Relaxed structures: amorphous Zn67Ga20In13 oxide

A learned potential made each cell by melting and quenching, and DFT then relaxed it at 0 K.

A cell of the glass, with its volume free (Ga10In6O56Zn32), relaxed in r2SCAN+rVV10:
104
Lattice="10.8495 0 0 0 10.8495 0 0 0 10.8495" pbc="T T T"
O 0.545 7.155 0.013
O 7.487 2.829 0.134
O 6.307 7.469 0.29
Ga 1.506 10.454 0.261
O 3.574 6.445 0.395
Zn 9.022 1.833 0.622
O 8.138 0.003 0.791
O 2.526 9.077 0.896
O 5.292 10.329 0.89
O 4.274 2.226 1.139
Ga 2.491 2.491 1.092
Ga 9.473 9.61 1.075
O 10.239 4.737 1.181
O 8.823 7.89 1.18
In 5.972 3.426 1.349
O 1.571 0.933 1.507
Zn 10.297 6.621 1.569
Zn 6.764 7.026 2.111
Zn 6.743 10.845 2.191
O 1.827 3.661 2.283
Zn 4.042 6.242 2.257
O 9.825 2.214 2.439
O 5.772 5.152 2.421
In 3.949 9.472 2.404
Ga 10.846 3.797 2.606
O 10.336 9.898 2.691
O 6.487 1.84 2.898
Zn 0.329 0.816 3.022
O 5.091 7.839 3.011
O 10.608 6.985 3.405
Zn 8.313 2.194 3.64
Zn 0.703 8.617 3.66
Zn 8.889 8.639 3.68
O 7.114 9.718 3.701
O 4.088 0.208 3.751
O 7.648 7.154 3.808
O 2.52 8.803 3.887
O 3.409 5.676 3.969
Zn 2.459 4.021 4.067
Ga 5.16 1.582 4.216
Zn 5.27 4.771 4.32
O 0.398 4.179 4.411
O 7.533 3.754 4.564
O 4.168 3.094 4.729
O 0.902 1.311 4.774
Ga 6.079 8.007 4.768
Zn 7.865 5.598 4.917
Zn 0.065 6.033 5.048
Zn 3.223 7.276 5.051
O 8.893 1.072 5.252
O 10.113 8.979 5.261
Zn 3.312 10.152 5.296
Zn 7.516 10.554 5.402
O 5.961 6.131 5.517
O 6.145 1.183 5.798
Zn 0.108 2.831 5.815
O 4.539 8.571 5.809
In 10.806 10.782 5.961
O 1.682 6.442 6.138
O 9.284 6.044 6.182
O 7.303 8.759 6.245
In 7.68 2.642 6.331
Zn 3.472 2.605 6.568
Zn 9.05 7.928 6.563
O 1.815 9.768 6.604
O 3.84 0.717 6.916
O 1.608 2.893 7.134
O 9.58 3.185 7.158
Zn 1.309 7.994 7.195
Zn 5.47 5.439 7.263
Zn 1.989 4.953 7.409
O 6.987 4.201 7.647
O 3.847 4.343 7.553
Ga 5.602 0.862 7.717
Zn 8.879 4.936 7.766
Zn 6.281 8.49 7.855
O 10.516 0.419 7.981
O 10.391 8.094 8.049
O 7.408 1.374 8.103
In 3.284 9.883 8.165
O 5.439 6.909 8.516
Zn 9.187 1.807 8.582
O 5.345 10.065 8.682
In 1.191 1.775 8.835
O 0.709 5.199 8.799
O 2.48 8.1 8.865
Zn 9.68 9.742 8.914
O 4.989 2.02 9.106
O 7.91 8.986 9.22
Zn 6.687 3.22 9.296
Ga 10.619 6.696 9.251
Zn 3.853 3.66 9.407
O 8.964 5.896 9.436
O 2.526 0.337 9.707
O 10.335 2.325 10.049
O 2.129 3.168 10.222
Ga 5.158 6.348 10.226
O 5.362 4.517 10.323
Zn 8.025 7.286 10.265
Zn 0.238 4.167 10.387
Zn 6.579 9.657 10.452
Zn 4.545 0.864 10.595
Ga 2.301 7.602 10.626
O 10.669 10.024 10.582

A cell of the glass, with its volume free (Ga9In7O56Zn32), relaxed in r2SCAN+rVV10:
104
Lattice="10.9534 0 0 0 10.9534 0 0 0 10.9534" pbc="T T T"
O 5.585 1.377 0.587
O 8.262 1.936 0.597
Ga 7.191 0.405 0.731
Zn 3.727 0.737 0.694
O 1.041 8.215 0.714
O 6.07 4.315 0.818
Zn 2.972 8.449 0.938
O 3.105 2.633 1.126
O 4.1 6.856 1.138
O 10.749 2.935 1.24
Zn 0.628 10.12 1.152
Zn 9.01 6.598 1.469
Zn 5.936 7.826 1.459
O 2.728 10.33 1.658
Zn 4.835 2.796 2.07
Zn 1.463 2.877 2.1
O 7.291 6.731 2.337
Zn 9.236 2.599 2.357
O 7.244 10.78 2.432
Zn 6.837 4.826 2.503
O 10.65 10.118 2.734
In 3.414 5.925 2.835
O 5.33 8.945 2.811
O 9.957 6.971 3.046
O 1.89 4.578 3.116
O 4.995 4.423 3.193
Zn 8.892 10.562 3.33
O 4.567 1.208 3.375
O 8.295 3.961 3.352
Zn 0.415 5.789 3.426
Ga 5.715 10.634 3.553
In 2.696 0.068 3.671
O 1.606 1.883 3.814
O 1.753 7.331 3.851
O 9.305 1.416 4.016
Zn 8.144 7.373 3.992
In 0 8.6 4.106
Zn 4.918 8.095 4.504
O 8.811 9.05 4.611
Zn 0.058 1.119 4.842
O 4.176 6.338 4.78
O 4.08 9.883 4.788
O 10.759 4.686 4.902
Zn 7.702 1.886 5.015
Ga 8.96 4.476 5.028
O 1.15 10.361 5.008
O 6.563 0.251 5.139
Ga 5.1 4.558 5.055
In 1.615 3.667 5.157
Zn 4.7 1.729 5.389
O 6.154 3.007 5.404
O 7.971 6.012 5.354
Zn 2.387 6.985 5.653
O 3.627 3.571 5.778
O 6.208 8.225 5.973
Zn 7.497 9.738 5.992
O 8.577 3.205 6.345
O 0.172 8.139 6.258
O 0.598 2.248 6.425
Ga 1.359 9.52 6.634
O 2.012 5.432 6.727
Ga 6.877 6.687 6.718
Zn 4.45 9.91 6.656
O 3.712 0.934 6.838
O 5.736 5.199 6.778
O 2.878 8.461 7.038
Zn 6.899 3.552 7.348
Zn 9.549 8.361 7.311
O 8.775 10.2 7.359
Zn 2.039 1.615 7.568
Zn 10.019 2.757 7.575
In 3.823 4.583 7.702
O 8.096 7.207 8.037
O 1.185 10.726 7.972
O 5.63 10.179 8.116
Ga 0.984 5.084 8.233
O 10.24 4.581 8.335
Zn 7.682 0.316 8.53
Zn 4.843 1.036 8.479
O 6.572 1.911 8.477
O 2.04 3.547 8.632
O 4.213 6.425 8.749
Ga 2.904 7.659 8.754
Zn 10.329 10.716 8.848
O 9.49 1.52 8.952
Zn 8.81 5.578 9.055
O 7.179 4.64 9.163
O 1.317 6.715 9.164
O 10.061 8.801 9.277
O 4.66 3.795 9.474
Zn 5.471 9.129 9.644
O 3.346 1.077 9.695
Zn 2.104 10.562 9.716
Zn 8.151 8.347 9.807
O 3.382 9.017 9.943
Zn 3.03 3.01 10.219
In 6.691 2.924 10.342
In 5.467 5.679 10.268
Ga 0.083 7.592 10.28
O 7.377 10.18 10.271
O 6.364 7.633 10.513
O 0.461 0.243 10.578
O 9.455 6.631 10.641
Zn 10.201 1.884 10.717

A cell of the glass, with its volume free (Ga10In6O56Zn32), relaxed in r2SCAN+rVV10:
104
Lattice="10.8417 0 0 0 10.8417 0 0 0 10.8417" pbc="T T T"
Ga 1.027 5.56 0.236
Ga 1.211 2.324 0.271
O 8.004 5.252 0.284
O 4.371 5.98 0.339
Ga 6.285 5.996 0.252
In 2.219 10.185 0.434
O 4.787 0.262 0.57
Zn 9.217 3.45 0.567
O 2.107 3.924 0.584
Zn 4.352 7.966 0.622
O 10.321 1.797 0.749
In 9.627 8.685 0.666
O 8.396 10.422 0.904
Zn 3.859 4.391 1.302
O 5.291 3.086 1.39
O 0.513 9.504 1.373
Zn 6.531 10.753 1.354
O 2.309 1.326 1.56
Ga 4.202 1.61 1.628
O 3.09 8.735 1.916
O 1.127 6.166 1.972
Zn 9.279 0.815 2.217
Zn 8.448 5.704 2.165
O 6.437 6.162 2.245
O 8.829 7.585 2.248
Zn 6.95 2.989 2.537
Zn 1.308 8.037 2.463
O 8.779 3.86 2.55
Zn 6.884 8.03 2.625
O 5.712 9.509 2.654
O 7.354 1.109 2.773
Zn 1.205 1.45 3.286
O 3.699 4.448 3.264
Zn 1.807 4.985 3.3
O 4.52 1.287 3.435
Zn 3.777 9.667 3.467
Zn 5.342 5.559 3.684
O 10.274 0.713 3.805
O 0.933 3.321 3.945
Ga 4.475 2.98 4.126
O 2.138 10.733 4.095
Zn 9.876 3.877 4.194
Zn 9.302 7.792 4.187
O 0.386 8.118 4.205
O 6.155 3.757 4.262
In 6.456 10.645 4.288
O 7.584 8.627 4.519
Zn 0.455 10.007 4.698
O 4.77 6.971 4.822
O 9.617 5.879 5.06
O 4.611 10.1 5.242
O 2.04 5.583 5.25
Zn 3.21 0.657 5.54
Zn 9.174 0.892 5.51
Zn 0.563 6.776 5.595
Zn 6.463 7.566 5.61
O 3.589 2.7 5.717
O 9.114 2.921 5.692
Zn 1.758 3.557 5.732
O 7.254 0.797 5.847
Zn 7.287 3.562 5.827
Ga 3.457 6.506 6.02
O 7.094 5.702 6.25
O 10.123 10.138 6.212
Ga 8.883 5.881 6.833
O 2.881 8.01 6.911
O 1.905 0.931 6.969
Zn 4.318 9.305 6.97
Zn 4.539 3.501 7.225
O 0.944 3.509 7.413
O 4.125 5.406 7.372
O 10.792 6.536 7.44
Zn 6.289 0.89 7.467
O 6.38 2.897 7.495
Zn 9.957 2.969 7.501
O 5.869 8.133 7.478
Zn 5.905 6.149 7.754
O 4.359 0.345 7.908
In 0.349 10.758 7.861
O 8.746 4.426 8.13
O 8.517 7.114 8.291
O 9.748 1.287 8.357
Ga 2.875 1.531 8.413
Zn 0.952 5.066 8.376
Ga 10.3 7.918 8.703
Zn 2.475 7.883 8.8
O 0.921 9.047 8.83
O 3.685 3.069 8.923
Ga 7.189 3.663 9.004
In 7.231 8.64 9.003
O 6.783 10.703 9.095
O 6.027 5.075 9.364
Zn 3.782 4.969 9.461
O 2.105 6.078 9.55
O 9.203 9.351 9.465
Zn 4.879 10.476 9.639
Zn 9.202 5.644 9.706
O 1.746 0.977 9.828
In 8.649 0.666 9.945
O 3.536 9.048 9.995
O 7.796 2.55 10.306
O 10.672 4.346 10.258
O 10.469 7.036 10.42
O 6.337 7.883 10.774

A cell of the glass, with its volume free (Ga9In5O52Zn31), relaxed in r2SCAN+rVV10:
97
Lattice="10.5341 0 0 0 10.5341 0 0 0 10.5341" pbc="T T T"
O 1.911 0.504 0.158
O 2.654 3.381 0.197
O 4.829 1.043 0.608
O 1.195 5.912 0.613
O 7.387 2.195 0.65
Zn 7.978 6.939 0.664
Zn 4.967 7.146 1.039
O 9.601 7.972 1.01
Ga 9.039 1.635 1.063
Zn 6.091 9.571 1.135
O 10.437 2.958 1.201
Ga 3.339 0.195 1.292
Zn 10.27 4.923 1.298
O 8.317 5.057 1.309
Zn 2.465 7.598 1.568
O 4.009 9.043 1.63
Zn 2.991 4.329 1.812
O 6.626 7.718 1.782
Zn 6.059 2.036 2.066
O 3.761 6.096 2.053
O 6.353 0.079 2.715
O 9.567 0.836 2.654
Zn 0.754 2 2.739
O 4.621 3.354 2.721
Ga 10.059 7.78 2.79
O 2.468 0.829 2.872
O 1.254 8.444 2.875
O 10.12 5.915 3.163
O 1.875 3.578 3.262
In 8.398 4.56 3.445
Zn 8.104 10.253 3.449
O 7.329 2.813 3.453
Zn 4.993 5.159 3.469
Zn 6.864 7.655 3.678
O 8.729 8.434 3.929
Ga 1.798 9.851 3.944
O 6.802 5.737 4.054
Zn 5.04 10.03 4.075
In 3.404 2.376 4.187
Zn 0.877 4.932 4.173
O 9.917 3.46 4.648
Zn 9.493 1.527 4.781
O 0.625 0.377 4.872
O 3.327 9.503 4.867
O 4.976 1.306 5
Ga 6.614 2.175 5.013
O 4.13 5.667 5.087
O 5.965 8.612 5.072
O 7.758 0.674 5.198
Zn 4.63 7.37 5.825
Zn 8.777 7.851 5.926
O 2.504 2.896 6.036
O 1.225 5.317 6.035
Zn 6.822 5.424 6.025
O 0.178 8.26 5.971
O 6.475 3.542 6.235
Zn 3.195 4.763 6.418
O 8.708 5.941 6.391
In 0.391 3.374 6.55
Zn 6.802 10.176 6.597
Zn 3.569 9.643 6.774
In 0.187 10.172 6.812
O 9.891 1.575 6.891
Ga 1.125 6.987 6.853
O 2.831 7.73 7.03
O 5.908 6.64 7.246
O 8.017 8.88 7.425
Zn 2.736 1.906 7.7
O 5.229 9.451 7.75
O 2.102 0.02 7.756
Zn 6.01 2.764 7.889
O 7.114 1.139 8.06
Ga 8.968 5.713 8.196
O 3.372 5.328 8.285
Zn 8.769 2.058 8.438
O 4.417 1.792 8.481
O 1.209 3.058 8.475
O 0.301 6.263 8.456
Ga 6.565 8.035 8.496
Zn 5.326 5.492 8.71
O 8.871 3.983 8.832
Zn 3.469 7.433 8.801
O 10.48 9.206 8.79
Zn 5.633 0.327 9.168
O 7.88 6.74 9.276
Zn 8.691 9.878 9.28
Ga 1.583 9.806 9.42
In 1.772 4.838 9.455
O 5.842 3.919 9.562
O 5.14 7.235 9.688
O 9.645 1.025 9.932
O 6.918 9.437 9.923
Zn 0.234 7.485 10.09
O 2.187 8.181 10.086
Zn 0.946 2.14 10.227
Zn 4.381 2.744 10.213
Zn 7.591 3.965 10.402

A cell of the glass, with its volume free (Ga9In7O55Zn31), relaxed in r2SCAN+rVV10:
102
Lattice="10.809 0 0 0 10.809 0 0 0 10.809" pbc="T T T"
Ga 7.221 2.813 0.007
Zn 8.867 5.374 0.03
O 8.441 1.373 0.158
Zn 6.155 8.437 0.177
O 0.064 9.737 0.266
O 4.606 7.087 0.643
O 3.059 1.521 0.708
Zn 9.474 8.386 0.738
O 7.278 4.491 0.864
Zn 7.207 0.04 1.072
Ga 5.83 5.657 1.165
In 10.244 0.726 1.36
Zn 0.273 3.517 1.354
O 10.317 5.291 1.374
O 7.096 7.029 1.432
O 6.025 2.138 1.464
Zn 1.317 8.969 1.546
O 3.183 9.629 1.48
In 3.946 3.121 1.578
Zn 1.487 5.835 1.673
O 2.082 4.057 2.153
Zn 3.903 8.022 2.244
Zn 2.507 0.46 2.345
O 6.373 9.495 2.452
O 5.057 4.646 2.578
O 1.929 7.443 2.588
O 9.377 8.023 2.628
O 8.671 0.251 2.727
O 10.74 2.287 2.832
O 0.753 10.419 2.809
Ga 7.406 7.984 3.005
In 6.624 3.199 3.131
In 9.448 5.826 3.148
O 3.245 1.829 3.504
O 8.559 3.843 3.718
O 4.869 7.205 3.722
Zn 1.568 2.91 3.758
Zn 9.191 1.91 4.028
In 9.897 9.751 4.006
Ga 6.687 10.525 3.955
O 7.753 6.544 4.239
O 6.877 1.461 4.431
Zn 4.565 5.301 4.386
O 0.234 5.68 4.428
Zn 1.319 7.312 4.402
O 7.808 9.195 4.671
Zn 3.687 0.739 4.993
O 5.96 3.995 5.037
O 5.019 10.053 4.992
Ga 4.486 8.242 5.146
O 9.805 0.608 5.389
O 0.09 8.515 5.376
In 7.826 4.817 5.489
O 1.286 2.954 5.73
O 3.192 5.097 5.718
O 2.769 7.976 5.725
Zn 0.638 4.712 6.01
Zn 7.729 7.75 5.995
O 2.218 0.266 6.359
Zn 0.486 1.334 6.438
In 6.46 2.222 6.425
O 4.407 1.862 6.451
Zn 3.157 3.383 6.518
O 5.747 7.809 6.522
Zn 1.537 9.285 6.591
O 8.253 3.2 6.748
Zn 10.218 7.431 6.915
Zn 5.828 9.808 6.899
O 8.53 6.146 6.96
Zn 2.604 6.441 7.017
Zn 8.945 10.74 7.061
O 7.095 0.385 7.342
O 0.741 5.969 7.433
O 8.703 8.801 7.459
Ga 3.333 0.823 7.835
O 5.971 4.831 7.878
Ga 5.574 6.614 7.996
O 10.369 0.799 8.162
Zn 7.907 4.546 8.196
O 0.717 8.55 8.192
O 4.605 10.376 8.213
O 3.071 2.727 8.471
O 3.799 6.649 8.507
Zn 4.797 3.628 8.989
Ga 8.266 8.173 9.129
Zn 6.174 0.441 9.156
Zn 0.537 10.175 9.223
O 2.299 0.204 9.315
O 6.221 2.371 9.299
Zn 0.574 6.879 9.251
O 6.603 7.388 9.275
Zn 9.623 2.077 9.392
O 8.76 3.779 9.676
Zn 1.983 2.067 9.978
O 9.525 7.016 9.968
Ga 3.516 6.162 10.255
O 1.758 6.289 10.602
O 8.07 9.307 10.585
O 4.432 4.567 10.701
O 5.643 10.319 10.735
Zn 3.747 10.585 10.654
O 0.265 2.2 10.764

A cell of the glass, with its volume free (Ga10In6O56Zn32), relaxed in r2SCAN+rVV10:
104
Lattice="10.8004 0 0 0 10.8004 0 0 0 10.8004" pbc="T T T"
O 7.62 2.168 0.036
Zn 0.938 8.21 0.049
Zn 3.035 3.153 0.124
Zn 1.185 0.705 0.409
O 5.068 6.636 0.545
O 9.387 4.994 0.722
O 4.059 1.547 0.914
Zn 5.962 1.847 1.086
Ga 3.338 6.158 1.118
Zn 8.85 1.019 1.156
Zn 0.235 3.743 1.222
Zn 8.052 3.707 1.197
Ga 6.554 9.552 1.151
O 1.655 9.766 1.157
O 6.096 3.839 1.408
O 0.065 7.405 1.648
O 2.985 4.471 1.661
O 7.65 8.132 1.676
O 7.062 0.343 1.872
O 1.25 2.017 1.914
Zn 9.075 6.688 1.975
Zn 3.212 9.148 2.039
Zn 5.96 7.213 2.188
O 5.128 9.064 2.306
O 9.31 2.629 2.475
Zn 0.226 9.155 2.505
O 9.721 10.527 2.478
Zn 2.968 1.37 2.56
O 2.948 7.254 2.593
Zn 6.175 4.59 3.125
O 0.357 4.7 3.051
Zn 1.122 6.591 3.149
Zn 10.713 1.305 3.197
O 8.136 5.285 3.175
Zn 2.291 4.159 3.421
Zn 8.334 9.448 3.371
O 3.403 10.521 3.52
Ga 9.49 4.104 3.663
O 5.577 6.27 3.834
O 9.092 7.656 3.989
Ga 5.203 9.749 4.14
O 2.962 2.555 4.188
O 0.888 8.39 4.3
Zn 3.82 6.85 4.409
O 6.205 3.265 4.462
O 6.794 8.784 4.477
Zn 4.688 2.097 4.64
Zn 7.413 6.761 4.613
O 0.775 0.707 4.834
O 2.362 5.629 4.756
O 5.77 0.567 4.858
In 7.584 1.78 5.113
In 2.274 9.867 5.114
O 8.626 0.001 5.239
O 9.173 3.215 5.233
Ga 10.314 7.6 5.334
O 4.042 8.617 5.315
Zn 1.882 2.094 5.791
O 10.552 5.872 5.922
Zn 7.548 9.439 6.15
Zn 6.241 4.27 6.239
Ga 1.454 5.2 6.327
In 10.355 10.618 6.326
O 7.464 5.768 6.356
Zn 9.185 4.592 6.618
O 3.15 0.867 6.736
O 9.477 8.599 6.726
O 6.741 2.437 6.922
O 1.158 3.46 6.889
O 4.439 3.892 6.851
O 1.333 9.488 6.896
Zn 4.349 8.599 7.239
Zn 4.689 1.976 7.394
O 6.272 9.078 7.483
O 2.364 5.938 7.719
O 0.252 0.823 7.948
Zn 6.769 6.84 7.92
Ga 3.994 5.162 8.099
Ga 2.13 10.727 8.102
O 4.868 6.845 8.205
O 9.338 3.614 8.345
O 8.133 0.283 8.527
Ga 9.792 7.924 8.482
In 7.512 2.468 8.821
In 0.416 2.701 8.794
O 10.597 6.301 8.826
O 3.493 9.519 8.795
Ga 6.475 10.339 8.809
O 5.472 1.129 8.961
O 8.146 7.351 9.109
O 6.94 4.622 9.173
Zn 9.802 0.008 9.4
Zn 1.502 5.69 9.466
O 2.28 1.132 9.595
In 8.871 5.372 9.569
O 10.647 9.119 9.563
O 3.978 4.395 9.765
Zn 4.295 7.928 9.863
Zn 4.058 0.332 10.099
O 1.199 3.912 10.289
O 5.695 9.531 10.33
O 2.495 7.063 10.508
O 10.288 1.424 10.592
Zn 5.676 4.865 10.59
